Relaxed structures from a DFT study of these cases:
- an inhibitor layer of aniline (bound by aniline → C6H6N* + H*, opening a bond of the surface) on amorphous SiO2 with 4.1 Si-CH3 per nm²
- a full inhibitor layer of aniline (bound by aniline → C6H6N* + H*, opening a bond of the surface) on amorphous SiO2 with 4.1 Si-CH3 per nm²

They can include metastable forms and reference structures, such as a clean host or a free molecule. Learned potentials proposed many of the starting structures, and made any amorphous part.

A slab (C6H24O54Si29), relaxed in r2SCAN+rVV10 with the first 34 atoms held:
113
Lattice="12.0481 0 0 -0.1842 12.0409 0 0 0 30" pbc="T T F"
H 6.495 8.504 6
H 1.397 2.37 6.221
H 5.891 4.253 6.189
H 11.44 11.547 6.235
O 0.269 11.591 6.618
O 0.771 2.226 6.933
O 8.161 3.645 7.092
H 10.633 4.226 7.212
Si 6.606 3.958 7.436
Si 6.571 8.685 7.449
Si 0.771 0.764 7.654
O 7.192 10.182 7.744
H 2.94 4.14 7.884
Si 9.444 3.98 8.027
O 5.941 2.668 8.148
O 7.549 7.546 8.092
O 5.076 8.57 8.086
O 2.237 0.405 8.21
O 6.488 5.182 8.481
O 9.145 0.083 8.704
O 11.695 0.874 8.784
O 9.067 5.368 8.81
O 3.884 10.753 8.875
O 9.703 2.679 8.951
Si 7.654 6.183 8.968
Si 7.948 10.878 9.001
Si 3.326 0.06 9.346
Si 10.2 1.178 9.301
Si 4.285 9.267 9.312
O 8.806 9.659 9.647
O 2.968 8.441 9.835
O 6.863 11.426 10.101
O 5.329 9.28 10.562
O 2.308 11.819 10.685
Si 2.998 4.306 9.335
O 2.992 5.9 9.477
O 4.468 1.165 9.659
Si 5.356 2.518 9.666
O 4.367 3.745 9.985
O 1.78 3.632 10.172
O 7.331 6.454 10.528
Si 2.85 7.03 10.593
O 6.513 2.622 10.814
O 10.333 1.087 10.901
Si 9.223 9.485 11.204
O 1.422 6.815 11.336
O 10.702 10.049 11.439
O 11.71 3.271 11.582
O 4.147 7.029 11.581
Si 1.281 3.341 11.688
O 9.044 7.974 11.717
Si 7.104 11.454 11.711
O 9.016 3.141 11.822
Si 10.44 2.334 11.933
Si 4.981 8.398 11.915
Si 7.571 2.406 12.026
Si 7.705 7.087 11.964
Si 2.027 0.321 12.131
O 7.922 0.838 12.066
O 8.203 10.355 12.093
O 1.976 1.956 12.215
O 0.339 11.86 12.355
O 6.423 7.959 12.513
O 1.654 4.596 12.684
Si 11.458 10.613 12.748
O 5.883 11.218 12.743
Si 1.17 6.157 12.804
O 3.968 9.249 12.847
O 8.061 5.991 13.074
O 0.337 9.364 13.192
O 2.794 11.664 13.248
O 10.736 1.773 13.407
O 11.718 6.207 13.436
O 7.051 2.722 13.537
O 1.951 7.203 13.796
Si 3.383 10.307 13.931
O 10.414 11.197 13.863
H 10.395 4.311 14.171
H 8.916 3.445 14.296
Si 1.164 8.552 14.323
Si 5.996 11.185 14.404
Si 10.319 0.655 14.504
Si 8.569 5.842 14.627
H 7.111 9.069 14.704
H 8.318 10.343 14.706
O 8.759 0.971 14.849
C 9.476 4.24 14.754
O 6.21 0.667 14.927
Si 7.346 1.806 14.892
O 2.269 9.582 14.865
O 4.567 10.655 14.945
Si 11.323 6.65 14.996
O 9.731 6.957 14.999
C 7.317 10.085 15.042
O 0.06 8.042 15.384
H 6.307 5.418 15.475
H 6.732 7.123 15.6
C 7.113 6.108 15.73
H 0.354 0.695 15.786
H 9.739 3.963 15.773
H -0.037 4.393 15.82
C 11.342 0.822 16.02
H 7.293 10.093 16.135
C 11.956 5.405 16.216
H 11.21 1.802 16.482
C 7.119 2.743 16.457
H 6.103 3.14 16.489
H 0.914 5.708 16.513
H 7.811 3.556 16.643
H 11.072 0.061 16.754
H 7.362 5.978 16.784
H 11.343 5.385 17.12
H 7.208 2.021 17.273

A slab (C24H45N3O54Si29), relaxed in r2SCAN+rVV10 with the first 34 atoms held:
155
Lattice="12.0481 0 0 -0.1842 12.0409 0 0 0 30" pbc="T T F"
H 6.495 8.504 6
H 1.397 2.37 6.221
H 5.891 4.253 6.189
H 11.44 11.547 6.235
O 0.269 11.591 6.618
O 0.771 2.226 6.933
O 8.161 3.645 7.092
H 10.633 4.226 7.212
Si 6.606 3.958 7.436
Si 6.571 8.685 7.449
Si 0.771 0.764 7.654
O 7.192 10.182 7.744
H 2.94 4.14 7.884
Si 9.444 3.98 8.027
O 5.941 2.668 8.148
O 7.549 7.546 8.092
O 5.076 8.57 8.086
O 2.237 0.405 8.21
O 6.488 5.182 8.481
O 9.145 0.083 8.704
O 11.695 0.874 8.784
O 9.067 5.368 8.81
O 3.884 10.753 8.875
O 9.703 2.679 8.951
Si 7.654 6.183 8.968
Si 7.948 10.878 9.001
Si 3.326 0.06 9.346
Si 10.2 1.178 9.301
Si 4.285 9.267 9.312
O 8.806 9.659 9.647
O 2.968 8.441 9.835
O 6.863 11.426 10.101
O 5.329 9.28 10.562
O 2.308 11.819 10.685
Si 2.849 4.271 9.318
O 4.453 1.163 9.624
Si 5.276 2.541 9.627
O 2.72 5.849 9.562
O 1.569 3.528 9.983
O 4.223 3.72 9.978
O 7.479 6.437 10.549
Si 2.988 7.024 10.604
O 6.427 2.625 10.747
O 10.17 1.056 10.912
O 4.481 6.878 11.249
Si 9.285 9.595 11.199
O 11.354 3.329 11.361
O 10.761 10.188 11.443
Si 0.913 3.326 11.455
O 1.831 7.065 11.705
O 9.23 8.049 11.682
Si 7.022 11.441 11.726
Si 5.194 8.233 11.828
Si 10.204 2.341 11.915
O 8.78 3.129 11.898
Si 7.944 7.083 11.946
O 1.414 1.903 12.015
O 11.363 6.152 11.959
H 10.849 6.971 11.954
Si 2.043 0.406 12.106
Si 7.331 2.427 12.065
O 8.22 10.42 12.089
O 7.642 0.858 12.25
O 1.335 4.57 12.429
Si 0.815 6.117 12.531
O 6.649 7.929 12.458
O 5.728 11.06 12.622
O 0.759 11.406 12.654
Si 11.504 10.497 12.859
O 4.201 8.684 13.01
O 3.31 0.509 13.094
O 8.392 6.056 13.085
O 10.57 1.828 13.383
O 6.576 2.97 13.388
O 11.849 9.027 13.44
H 3.461 1.34 13.579
H 4.085 3.669 13.777
O 10.526 11.268 13.89
O 0.914 6.704 14.047
Si 5.607 11.231 14.258
N 4.186 2.971 14.505
H 10.641 4.441 14.539
Si 0.717 8.251 14.521
Si 3.694 9.051 14.495
Si 10.703 0.722 14.565
O 2.089 9.083 14.615
H 7.142 9.372 14.638
O 5.755 0.747 14.666
Si 5.807 2.358 14.699
H 9.12 3.559 14.67
Si 8.754 5.99 14.687
H 2.591 5.071 14.804
O 4.246 10.533 14.819
H 7.964 10.917 14.91
H 1.078 0.752 15.014
C 9.665 4.43 15.032
O 9.693 7.276 15.113
C 7.03 10.375 15.059
H 6.378 5.566 15.187
H 4.788 7.075 15.225
O 9.343 0.895 15.456
H 6.841 7.249 15.502
C 0.17 1.021 15.556
C 3.312 3.205 15.585
C 2.526 4.357 15.616
C 7.159 6.209 15.602
N 4.271 7.863 15.584
H 0.245 2.075 15.833
O -0.002 8.205 15.962
H 9.831 4.297 16.104
H 6.818 10.284 16.129
H 7.657 2.551 16.25
C 6.597 2.81 16.3
H 9.399 0.541 16.355
Si 10.509 7.858 16.399
H 8.81 9.493 16.404
H 0.154 0.436 16.479
H 3.787 1.368 16.606
C 3.223 2.294 16.643
H 6.498 3.859 16.567
C 1.682 4.607 16.686
H 1.107 5.525 16.69
H 7.247 5.998 16.669
N 9.708 9.32 16.835
C 3.936 7.75 16.934
H 6.145 2.217 17.098
H 4.721 5.759 17.132
H 3.042 9.712 17.085
H 11.1 5.757 17.561
C 4.242 6.585 17.646
C 3.283 8.792 17.607
C 2.385 2.56 17.718
C 10.108 10.308 17.72
C 1.611 3.715 17.75
C 10.578 6.68 17.819
H 8.179 11.264 17.767
H 0.088 9.599 17.956
C 9.207 11.314 18.112
H 9.577 6.425 18.171
C 11.41 10.35 18.245
H 2.322 1.843 18.529
H 0.962 3.917 18.594
H 11.114 7.142 18.653
C 2.936 8.652 18.944
C 9.79 0.3 18.959
C 3.898 6.46 18.983
C 11.788 11.374 19.101
H 9.072 1.063 19.238
H 2.428 9.468 19.445
C 11.086 0.345 19.457
H 4.133 5.54 19.504
H 0.754 11.387 19.485
C 3.239 7.49 19.644
H 11.397 1.145 20.116
H 2.966 7.39 20.687
